Relaxed surfaces of CoTi2O5 (Cmcm)

Miller indices refer to the conventional cell with roughly a = 3.7 Å, b = 9.7 Å, c = 10.1 Å. A slab's termination, or an adsorbate's site, needn't be the most stable one. Unless it was free, the lattice is the bulk crystal's, which may come from another functional.

A (023) slab with CO added as an adsorbate (CCo12O61Ti24), relaxed in r2SCAN with the first 58 atoms held:
98
Lattice="7.4389 0 0 1.8604 17.6938 0 0 0 22.6015" pbc="T T F"
O 1.859 6.641 6.102
O 5.579 6.641 6.102
O 3.72 0.892 6.536
O 7.439 0.892 6.536
O 1.86 3.606 6.622
O 5.579 3.606 6.621
O 3.719 8.847 6.841
O 7.439 8.847 6.841
Co 3.719 2.807 6.903
Co 7.439 2.807 6.903
O 1.861 14.755 6.941
O 5.58 14.756 6.941
Ti 1.86 8.17 7.096
Ti 5.579 8.17 7.096
O 3.72 16.501 7.284
O 7.44 16.501 7.284
Ti 1.861 17.07 7.301
Ti 5.58 17.069 7.301
Ti 1.86 5.289 7.361
Ti 5.579 5.289 7.361
Ti 3.72 14.424 7.443
Ti 7.44 14.424 7.443
Co 3.719 10.627 7.765
Co 7.439 10.627 7.765
O 3.72 12.634 7.843
O 7.439 12.634 7.843
O 3.719 5.089 7.85
O 7.439 5.089 7.85
O 1.86 10.076 8.305
O 5.579 10.076 8.305
O 1.86 7.167 8.526
O 5.58 7.167 8.526
O 3.719 2.578 8.869
O 7.439 2.578 8.869
O 1.861 17.383 9.167
O 5.58 17.382 9.167
O 3.72 14.716 9.268
O 7.439 14.716 9.268
O 1.86 4.719 9.536
O 5.579 4.719 9.536
Ti 3.719 4.272 9.74
Ti 7.439 4.272 9.74
Co 3.721 16.689 9.703
Co 7.44 16.689 9.703
Ti 3.72 12.972 9.948
Ti 7.439 12.972 9.948
O 3.72 10.892 10.022
O 7.439 10.892 10.022
O 1.86 12.531 10.079
O 5.58 12.531 10.079
Ti 1.86 10.452 10.153
Ti 5.58 10.452 10.153
Ti 3.72 1.458 10.361
Ti 7.439 1.458 10.361
Co 1.859 6.735 10.399
Co 5.579 6.735 10.399
O 1.86 1.011 10.566
O 5.579 1.011 10.566
O 1.86 8.71 10.835
O 5.58 8.711 10.836
O 3.719 6.044 10.938
O 7.439 6.055 10.912
O 3.719 3.149 11.232
O 7.439 3.149 11.246
O 3.668 16.244 11.572
O 7.491 16.243 11.572
O 3.717 13.345 11.796
O 7.442 13.343 11.797
O 3.719 0.532 12.179
O 7.439 0.694 12.292
O 1.864 10.793 12.26
O 5.575 10.795 12.259
Co 1.861 12.794 12.34
Co 5.579 12.8 12.333
Ti 1.876 0.419 12.709
Ti 5.563 0.42 12.709
Ti 1.857 9.006 12.66
Ti 5.582 9.008 12.66
Ti 3.719 6.385 12.798
Ti 7.438 6.367 12.774
O 1.855 6.935 12.809
O 5.584 6.935 12.809
Ti 3.712 15.246 13.008
Ti 7.448 15.245 13.008
Co 3.72 2.989 13.192
O 3.719 8.664 13.166
O 7.439 8.685 13.162
O 5.58 14.579 13.249
Co 7.44 2.866 13.315
O 1.861 14.56 13.285
O 1.966 2.103 13.428
O 5.473 2.102 13.427
O 7.44 4.844 13.507
O 3.718 4.884 13.595
O 3.728 16.774 13.993
O 7.432 16.774 13.993
C 7.448 2.659 15.276
O 7.466 2.578 16.401

A (023) slab with CO added as an adsorbate (CCo12O61Ti24), relaxed in r2SCAN with the first 58 atoms held:
98
Lattice="7.4389 0 0 1.8604 17.6938 0 0 0 22.6015" pbc="T T F"
O 1.859 6.641 6.102
O 5.579 6.641 6.102
O 3.72 0.892 6.536
O 7.439 0.892 6.536
O 1.86 3.606 6.622
O 5.579 3.606 6.621
O 3.719 8.847 6.841
O 7.439 8.847 6.841
Co 3.719 2.807 6.903
Co 7.439 2.807 6.903
O 1.861 14.755 6.941
O 5.58 14.756 6.941
Ti 1.86 8.17 7.096
Ti 5.579 8.17 7.096
O 3.72 16.501 7.284
O 7.44 16.501 7.284
Ti 1.861 17.07 7.301
Ti 5.58 17.069 7.301
Ti 1.86 5.289 7.361
Ti 5.579 5.289 7.361
Ti 3.72 14.424 7.443
Ti 7.44 14.424 7.443
Co 3.719 10.627 7.765
Co 7.439 10.627 7.765
O 3.72 12.634 7.843
O 7.439 12.634 7.843
O 3.719 5.089 7.85
O 7.439 5.089 7.85
O 1.86 10.076 8.305
O 5.579 10.076 8.305
O 1.86 7.167 8.526
O 5.58 7.167 8.526
O 3.719 2.578 8.869
O 7.439 2.578 8.869
O 1.861 17.383 9.167
O 5.58 17.382 9.167
O 3.72 14.716 9.268
O 7.439 14.716 9.268
O 1.86 4.719 9.536
O 5.579 4.719 9.536
Ti 3.719 4.272 9.74
Ti 7.439 4.272 9.74
Co 3.721 16.689 9.703
Co 7.44 16.689 9.703
Ti 3.72 12.972 9.948
Ti 7.439 12.972 9.948
O 3.72 10.892 10.022
O 7.439 10.892 10.022
O 1.86 12.531 10.079
O 5.58 12.531 10.079
Ti 1.86 10.452 10.153
Ti 5.58 10.452 10.153
Ti 3.72 1.458 10.361
Ti 7.439 1.458 10.361
Co 1.859 6.735 10.399
Co 5.579 6.735 10.399
O 1.86 1.011 10.566
O 5.579 1.011 10.566
O 1.861 8.705 10.814
O 3.728 6.039 10.931
O 7.43 6.039 10.931
O 5.58 8.723 10.855
O 3.719 3.151 11.233
O 7.44 3.151 11.233
O 3.719 16.258 11.576
O 7.44 16.258 11.576
O 3.72 13.353 11.797
O 7.44 13.353 11.797
O 3.719 0.642 12.253
O 7.439 0.643 12.252
O 1.86 10.788 12.252
O 5.58 10.808 12.278
Co 1.86 12.798 12.329
Co 5.58 12.809 12.334
Ti 1.86 8.991 12.637
Ti 1.86 0.446 12.741
Ti 5.579 0.445 12.741
Ti 5.581 9.026 12.712
Ti 3.723 6.357 12.793
Ti 7.435 6.357 12.793
O 1.859 6.904 12.792
O 5.579 6.943 12.843
Ti 3.718 15.257 13.006
Ti 7.441 15.256 13.006
O 3.692 8.651 13.147
O 7.466 8.652 13.147
Co 3.72 2.93 13.199
Co 7.438 2.93 13.199
O 1.86 14.577 13.264
O 5.58 14.581 13.266
O 1.859 2.128 13.482
O 5.579 2.127 13.482
O 3.726 4.844 13.568
O 7.432 4.844 13.569
O 3.718 16.786 14
O 7.441 16.785 14
C 5.555 9.625 15.082
O 5.521 9.939 16.16

A (023) slab with CO added as an adsorbate (CCo12O61Ti24), relaxed in r2SCAN with the first 58 atoms held:
98
Lattice="7.4389 0 0 1.8604 17.6938 0 0 0 22.6015" pbc="T T F"
O 1.859 6.641 6.102
O 5.579 6.641 6.102
O 3.72 0.892 6.536
O 7.439 0.892 6.536
O 1.86 3.606 6.622
O 5.579 3.606 6.621
O 3.719 8.847 6.841
O 7.439 8.847 6.841
Co 3.719 2.807 6.903
Co 7.439 2.807 6.903
O 1.861 14.755 6.941
O 5.58 14.756 6.941
Ti 1.86 8.17 7.096
Ti 5.579 8.17 7.096
O 3.72 16.501 7.284
O 7.44 16.501 7.284
Ti 1.861 17.07 7.301
Ti 5.58 17.069 7.301
Ti 1.86 5.289 7.361
Ti 5.579 5.289 7.361
Ti 3.72 14.424 7.443
Ti 7.44 14.424 7.443
Co 3.719 10.627 7.765
Co 7.439 10.627 7.765
O 3.72 12.634 7.843
O 7.439 12.634 7.843
O 3.719 5.089 7.85
O 7.439 5.089 7.85
O 1.86 10.076 8.305
O 5.579 10.076 8.305
O 1.86 7.167 8.526
O 5.58 7.167 8.526
O 3.719 2.578 8.869
O 7.439 2.578 8.869
O 1.861 17.383 9.167
O 5.58 17.382 9.167
O 3.72 14.716 9.268
O 7.439 14.716 9.268
O 1.86 4.719 9.536
O 5.579 4.719 9.536
Ti 3.719 4.272 9.74
Ti 7.439 4.272 9.74
Co 3.721 16.689 9.703
Co 7.44 16.689 9.703
Ti 3.72 12.972 9.948
Ti 7.439 12.972 9.948
O 3.72 10.892 10.022
O 7.439 10.892 10.022
O 1.86 12.531 10.079
O 5.58 12.531 10.079
Ti 1.86 10.452 10.153
Ti 5.58 10.452 10.153
Ti 3.72 1.458 10.361
Ti 7.439 1.458 10.361
Co 1.859 6.735 10.399
Co 5.579 6.735 10.399
O 1.86 1.011 10.566
O 5.579 1.011 10.566
O 1.861 8.683 10.812
O 5.579 8.704 10.833
O 3.722 6.038 10.937
O 7.435 6.037 10.938
O 3.72 3.156 11.231
O 7.439 3.151 11.233
O 3.766 16.273 11.563
O 7.394 16.272 11.563
O 3.675 13.297 11.831
O 7.485 13.298 11.832
O 7.439 0.634 12.248
O 1.859 10.74 12.201
O 3.719 0.678 12.257
O 5.579 10.782 12.264
Co 5.58 12.793 12.334
Co 1.861 12.698 12.545
Ti 1.86 8.949 12.632
Ti 1.861 0.46 12.74
Ti 5.578 0.458 12.74
Ti 5.578 8.992 12.654
Ti 3.725 6.341 12.802
Ti 7.433 6.347 12.802
O 1.86 6.901 12.815
O 5.578 6.919 12.825
Ti 3.728 15.278 12.991
Ti 7.431 15.277 12.99
Co 3.721 2.917 13.197
Co 7.438 2.929 13.202
O 3.715 8.657 13.153
O 7.442 8.652 13.152
O 5.58 14.562 13.25
O 1.861 14.733 13.213
O 1.852 2.137 13.485
O 5.587 2.135 13.487
O 3.726 4.829 13.572
O 7.432 4.838 13.578
O 3.746 16.804 13.993
O 7.413 16.802 13.993
C 1.883 12.523 14.48
O 1.909 12.557 15.611
